Relaxed crystal structures

Ti7SiN8 (Fm-3m), relaxed in r2SCAN:
{"group": "Fm-3m", "cell": {"a": 8.403}, "sites": [["Ti", "4a", 0, 0, 0], ["Ti", "24d", 0, 0.25, 0.25], ["Si", "4b", 0.5, 0.5, 0.5], ["N", "8c", 0.25, 0.25, 0.25], ["N", "24e", 0.2688, 0, 0]]}

La3Cr2N6 (I4/mmm), relaxed in r2SCAN:
{"group": "I4/mmm", "cell": {"a": 3.846, "c": 20.055}, "sites": [["La", "2a", 0, 0, 0], ["La", "4e", 0, 0, 0.1802], ["Cr", "4e", 0, 0, 0.6018], ["N", "8g", 0, 0.5, 0.0866], ["N", "4e", 0, 0, 0.6934]]}

VSi2N4 (P63/mmc), relaxed in r2SCAN:
{"group": "P6_3/mmc", "cell": {"a": 2.87, "c": 19.917}, "sites": [["V", "2b", 0, 0, 0.25], ["Si", "4f", "1/3", "2/3", 0.1043], ["N", "4f", "1/3", "2/3", 0.1916], ["N", "4f", "1/3", "2/3", 0.5788]]}

MgSc6VN8 (Fm-3m), relaxed in r2SCAN:
{"group": "Fm-3m", "cell": {"a": 8.869}, "sites": [["V", "4a", 0, 0, 0], ["Sc", "24d", 0, 0.25, 0.25], ["Mg", "4b", 0.5, 0.5, 0.5], ["N", "8c", 0.25, 0.25, 0.25], ["N", "24e", 0.2395, 0, 0]]}

CaYCo2N2 (P-4m2), relaxed in r2SCAN:
{"group": "P-4m2", "cell": {"a": 3.604, "c": 6.772}, "sites": [["Ca", "1a", 0, 0, 0], ["Y", "1d", 0, 0, 0.5], ["Co", "2f", 0.5, 0.5, 0.2621], ["N", "2g", 0, 0.5, 0.26]]}

CaLaCo2N2 (P-4m2), relaxed in r2SCAN:
{"group": "P-4m2", "cell": {"a": 3.573, "c": 7.349}, "sites": [["Ca", "1a", 0, 0, 0], ["La", "1d", 0, 0, 0.5], ["Co", "2f", 0.5, 0.5, 0.2412], ["N", "2g", 0, 0.5, 0.2398]]}

Ca2NiCoN2 (P42/mcm), relaxed in r2SCAN:
{"group": "P4_2/mcm", "cell": {"a": 5.001, "c": 7.058}, "sites": [["Ca", "4e", 0, 0.5, 0.25], ["Co", "2a", 0, 0, 0], ["Ni", "2c", 0.5, 0.5, 0], ["N", "4i", 0.2477, 0.2477, 0]]}

Ca3LaCo4N4 (P-42m), relaxed in r2SCAN:
{"group": "P-42m", "cell": {"a": 5.055, "c": 7.206}, "sites": [["La", "1a", 0, 0, 0], ["Ca", "1d", 0.5, 0.5, 0], ["Ca", "1c", 0, 0, 0.5], ["Ca", "1b", 0.5, 0.5, 0.5], ["Co", "4m", 0, 0.5, 0.2558], ["N", "4n", 0.2518, 0.2518, 0.2559]]}

LiCa2NiN2 (P42/mnm), relaxed in PBEsol:
{"group": "P4_2/mnm", "cell": {"a": 5.187, "c": 6.591}, "sites": [["Ca", "4d", 0, 0.5, 0.25], ["Ni", "2a", 0, 0, 0], ["Li", "2b", 0, 0, 0.5], ["N", "4f", 0.2427, 0.2427, 0]]}

CaMgCo2N2 (P-4m2), relaxed in PBEsol:
{"group": "P-4m2", "cell": {"a": 3.461, "c": 6.444}, "sites": [["Ca", "1a", 0, 0, 0], ["Mg", "1d", 0, 0, 0.5], ["Co", "2f", 0.5, 0.5, 0.289], ["N", "2g", 0, 0.5, 0.2767]]}

CaMgCo2N2 (P-4m2), relaxed in r2SCAN:
{"group": "P-4m2", "cell": {"a": 3.511, "c": 6.556}, "sites": [["Ca", "1a", 0, 0, 0], ["Mg", "1d", 0, 0, 0.5], ["Co", "2f", 0.5, 0.5, 0.2835], ["N", "2g", 0, 0.5, 0.2793]]}

SrCoN (Pbcm), relaxed in PBEsol:
{"group": "Pbcm", "cell": {"a": 5.134, "b": 8.973, "c": 8.836}, "sites": [["Sr", "4c", 0.2834, 0.25, 0], ["Sr", "4d", 0.75, 0.0751, 0.25], ["Co", "8e", 0.2215, 0.9198, 0.1204], ["N", "4a", 0, 0, 0], ["N", "4d", 0.4513, 0.8387, 0.25]]}

NaBa3Co4N4 (Pma2), relaxed in r2SCAN:
{"group": "Pma2", "cell": {"a": 9.141, "b": 9.395, "c": 5.484}, "sites": [["Ba", "2a", 0, 0, 0.283], ["Ba", "2b", 0, 0.5, 0.6922], ["Na", "2c", 0.25, 0.8224, 0.7315], ["Ba", "2c", 0.25, 0.3201, 0.2399], ["Co", "4d", 0.1203, 0.6718, 0.1869], ["Co", "4d", 0.1171, 0.1602, 0.7744], ["N", "4d", 0.0045, 0.7545, -0.0254], ["N", "2c", 0.25, 0.5938, 0.3992], ["N", "2c", 0.25, 0.0852, 0.5676]]}

BaNiN (Pnma), relaxed in PBEsol:
{"group": "Pnma", "cell": {"a": 9.406, "b": 4.728, "c": 5.277}, "sites": [["Ba", "4c", 0.6583, 0.25, 0.97], ["Ni", "4a", 0, 0, 0], ["N", "4c", 0.9225, 0.25, 0.2188]]}

BaCoN (Pbcm), relaxed in r2SCAN:
{"group": "Pbcm", "cell": {"a": 5.45, "b": 9.622, "c": 9.426}, "sites": [["Ba", "4c", 0.2899, 0.25, 0], ["Ba", "4d", 0.7449, 0.0801, 0.25], ["Co", "8e", 0.2099, 0.9267, 0.121], ["N", "4a", 0, 0, 0], ["N", "4d", 0.4181, 0.8535, 0.25]]}

BaCoN (Cmcm), relaxed in r2SCAN:
{"group": "Cmcm", "cell": {"a": 5.705, "b": 9.173, "c": 9.426}, "sites": [["Ba", "4b", 0, 0.5, 0], ["Ba", "4c", 0, 0.8307, 0.25], ["Co", "8f", 0, 0.1463, 0.121], ["N", "4a", 0, 0, 0], ["N", "4c", 0, 0.2903, 0.25]]}

BaCoN (Pnma), relaxed in r2SCAN:
{"group": "Pnma", "cell": {"a": 9.587, "b": 23.656, "c": 5.476}, "sites": [["Ba", "4c", 0.0019, 0.25, 0.0021], ["Ba", "8d", 0.1594, 0.0492, 0.5057], ["Ba", "8d", 0.1692, 0.6514, 0.5405], ["Co", "4a", 0, 0, 0], ["Co", "8d", 0.0077, 0.1033, 0.9607], ["Co", "8d", 0.1554, 0.1984, 0.5375], ["N", "4c", 0.2281, 0.25, 0.3308], ["N", "8d", 0.0693, 0.5575, 0.8164], ["N", "8d", 0.0831, 0.1493, 0.7443]]}

BaCoN (Pnma), relaxed in r2SCAN:
{"group": "Pnma", "cell": {"a": 9.625, "b": 4.664, "c": 5.553}, "sites": [["Ba", "4c", 0.6603, 0.25, 0.9852], ["Co", "4a", 0, 0, 0], ["N", "4c", 0.9254, 0.25, 0.2183]]}

BaCoN (Pnma), relaxed in r2SCAN:
{"group": "Pnma", "cell": {"a": 9.692, "b": 13.778, "c": 5.477}, "sites": [["Ba", "4c", 0.0064, 0.25, 0.9775], ["Ba", "8d", 0.6725, 0.0864, 0.9724], ["Co", "4a", 0, 0, 0], ["Co", "8d", 0.8555, 0.1607, 0.4385], ["N", "8d", 0.9266, 0.0755, 0.2274], ["N", "4c", 0.7847, 0.25, 0.644]]}
